Relaxed structures: Cmcm V2B3(010) on Pnma SrHfO3(010)

4 cells of V2B3(010) on 1 of SrHfO3(010), with [001] along [001]; the film is strained by −2.9% and −4.3% in the plane and +1.3% along its normal. The learned potential PET-MAD placed the film on the substrate, for up to three pairs of terminations. DFT then relaxed up to 6 Å on each side of the interface, with the rest of the substrate held and the rest of the film rigid, and the same atoms of each slab alone.

The interface (48 B, 10 Hf, 30 O, 10 Sr and 32 V atoms), relaxed in r2SCAN+rVV10:
130
Lattice="5.7614 0 0 0 5.779 0 0 0 50.4" pbc="T T F"
O 3.241 2.734 6.677
O 5.402 5.622 6.677
Sr 2.999 0.218 6.817
Sr 5.648 3.11 6.821
O 1.177 1.712 8.439
O 1.706 4.602 8.44
Hf 0.015 0.022 8.673
Hf 2.866 2.91 8.673
O 4.068 1.192 8.96
O 4.577 4.08 8.961
O 0.386 0.096 10.756
Sr 5.743 2.741 10.773
O 2.497 2.986 10.756
Sr 2.902 5.629 10.771
O 4.139 1.263 12.496
O 4.503 4.152 12.496
Hf 0 0 12.787
Hf 2.881 2.889 12.787
O 1.258 1.627 13.078
O 1.622 4.516 13.078
Sr 2.851 0.141 14.823
O 3.273 2.81 14.823
Sr 0.03 3.031 14.823
O 5.369 5.7 14.823
O 1.258 1.627 16.569
O 1.622 4.516 16.569
Hf 0 0 16.86
Hf 2.881 2.889 16.86
O 4.139 1.263 17.151
O 4.503 4.152 17.151
O 0.393 0.079 18.897
Sr 5.731 2.748 18.897
O 2.488 2.969 18.897
Sr 2.91 5.638 18.897
O 4.084 1.212 20.704
O 4.558 4.101 20.704
Hf 2.858 2.884 20.932
Hf 0.022 5.773 20.932
O 1.168 1.718 21.176
O 1.711 4.607 21.177
Sr 2.916 0.077 23.012
O 3.134 2.837 22.963
Sr 5.725 2.966 23.012
O 5.507 5.728 22.963
O 1.444 1.451 24.93
O 1.434 4.34 24.93
Hf 5.757 0.012 25.028
O 4.331 1.465 25.047
Hf 2.883 2.901 25.028
O 4.308 4.355 25.047
V 1.44 1.457 26.993
V 4.321 1.46 27.009
V 1.438 4.347 26.993
V 4.318 4.349 27.009
B 0 0.013 27.562
B 2.878 2.903 27.562
B 2.879 0.013 27.693
B 5.76 2.903 27.693
B 1.42 0.013 28.594
B 4.338 0.014 28.602
B 1.458 2.903 28.594
B 4.301 2.904 28.602
V 0 1.447 29.485
V 2.878 1.47 29.485
V 2.878 4.336 29.485
V 5.761 4.359 29.485
B 1.436 0.013 30.344
B 4.323 0.013 30.346
B 1.441 2.903 30.344
B 4.316 2.903 30.346
B 2.879 0.013 31.227
B 5.761 0.013 31.236
B 2.878 2.903 31.236
B 5.76 2.903 31.227
V 1.439 1.458 32.1
V 4.32 1.458 32.1
V 1.439 4.348 32.1
V 4.32 4.348 32.1
B 2.879 0.013 32.971
B 5.76 0.013 32.971
B 2.879 2.903 32.971
B 5.76 2.903 32.971
B 1.438 0.013 33.916
B 4.319 0.013 33.916
B 1.438 2.902 33.916
B 4.319 2.902 33.916
V 2.879 1.458 34.614
V 5.76 1.458 34.614
V 2.879 4.347 34.614
V 5.76 4.347 34.614
V 1.439 0.013 36.257
V 4.319 0.013 36.257
V 1.439 2.903 36.257
V 4.319 2.903 36.257
B 2.879 1.458 36.954
B 5.76 1.458 36.954
B 2.879 4.347 36.954
B 5.76 4.347 36.954
B 1.439 1.458 37.9
B 4.319 1.458 37.9
B 1.439 4.348 37.9
B 4.319 4.348 37.9
V 2.879 0.014 38.771
V 5.76 0.014 38.771
V 2.879 2.903 38.771
V 5.76 2.903 38.771
B 1.439 1.458 39.637
B 4.319 1.458 39.637
B 1.439 4.348 39.637
B 4.319 4.348 39.637
B 2.879 1.458 40.512
B 5.759 1.458 40.512
B 2.879 4.347 40.512
B 5.759 4.347 40.512
V 1.439 0.014 41.344
V 4.319 0.014 41.344
V 1.439 2.904 41.344
V 4.319 2.904 41.344
B 2.878 1.457 42.259
B 5.759 1.457 42.259
B 2.878 4.346 42.259
B 5.759 4.346 42.259
B 1.439 1.453 43.225
B 4.32 1.453 43.225
B 1.439 4.342 43.225
B 4.32 4.342 43.225
V 2.878 0.011 43.796
V 5.759 0.011 43.796
V 2.878 2.901 43.796
V 5.759 2.901 43.796

The strained slab of Cmcm V2B3(010) alone (48 B and 32 V atoms), relaxed in r2SCAN+rVV10:
80
Lattice="5.7614 0 0 0 5.779 0 0 0 30.24" pbc="T T F"
V 1.439 1.454 6.703
V 4.319 1.454 6.703
V 1.439 4.344 6.703
V 4.319 4.344 6.703
B 2.879 0.01 7.317
B 5.76 0.01 7.317
B 2.879 2.899 7.317
B 5.76 2.899 7.317
B 1.439 0.01 8.264
B 4.32 0.01 8.264
B 1.439 2.899 8.264
B 4.32 2.899 8.264
V 2.879 1.455 9.163
V 5.76 1.455 9.163
V 2.879 4.344 9.163
V 5.76 4.344 9.163
B 1.439 0.01 10.024
B 4.32 0.01 10.024
B 1.439 2.9 10.024
B 4.32 2.9 10.024
B 2.879 0.01 10.909
B 5.76 0.01 10.909
B 2.879 2.899 10.909
B 5.76 2.899 10.909
V 1.439 1.455 11.781
V 4.32 1.455 11.781
V 1.439 4.344 11.781
V 4.32 4.344 11.781
B 2.879 0.01 12.652
B 5.76 0.01 12.652
B 2.879 2.899 12.652
B 5.76 2.899 12.652
B 1.438 0.009 13.597
B 4.319 0.009 13.597
B 1.438 2.899 13.597
B 4.319 2.899 13.597
V 2.879 1.454 14.296
V 5.76 1.454 14.296
V 2.879 4.344 14.296
V 5.76 4.344 14.296
V 1.439 0.01 15.938
V 4.319 0.01 15.938
V 1.439 2.899 15.938
V 4.319 2.899 15.938
B 2.879 1.454 16.636
B 5.76 1.454 16.636
B 2.879 4.344 16.636
B 5.76 4.344 16.636
B 1.439 1.455 17.581
B 4.319 1.455 17.581
B 1.439 4.344 17.581
B 4.319 4.344 17.581
V 2.879 0.01 18.453
V 5.76 0.01 18.453
V 2.879 2.9 18.453
V 5.76 2.9 18.453
B 1.439 1.455 19.319
B 4.319 1.455 19.319
B 1.439 4.344 19.319
B 4.319 4.344 19.319
B 2.879 1.454 20.194
B 5.759 1.454 20.194
B 2.879 4.344 20.194
B 5.759 4.344 20.194
V 1.439 0.011 21.026
V 4.319 0.011 21.026
V 1.439 2.9 21.026
V 4.319 2.9 21.026
B 2.879 1.454 21.941
B 5.759 1.454 21.941
B 2.879 4.343 21.941
B 5.759 4.343 21.941
B 1.439 1.45 22.907
B 4.32 1.45 22.907
B 1.439 4.339 22.907
B 4.32 4.339 22.907
V 2.878 0.008 23.477
V 5.759 0.008 23.477
V 2.878 2.897 23.477
V 5.759 2.897 23.477
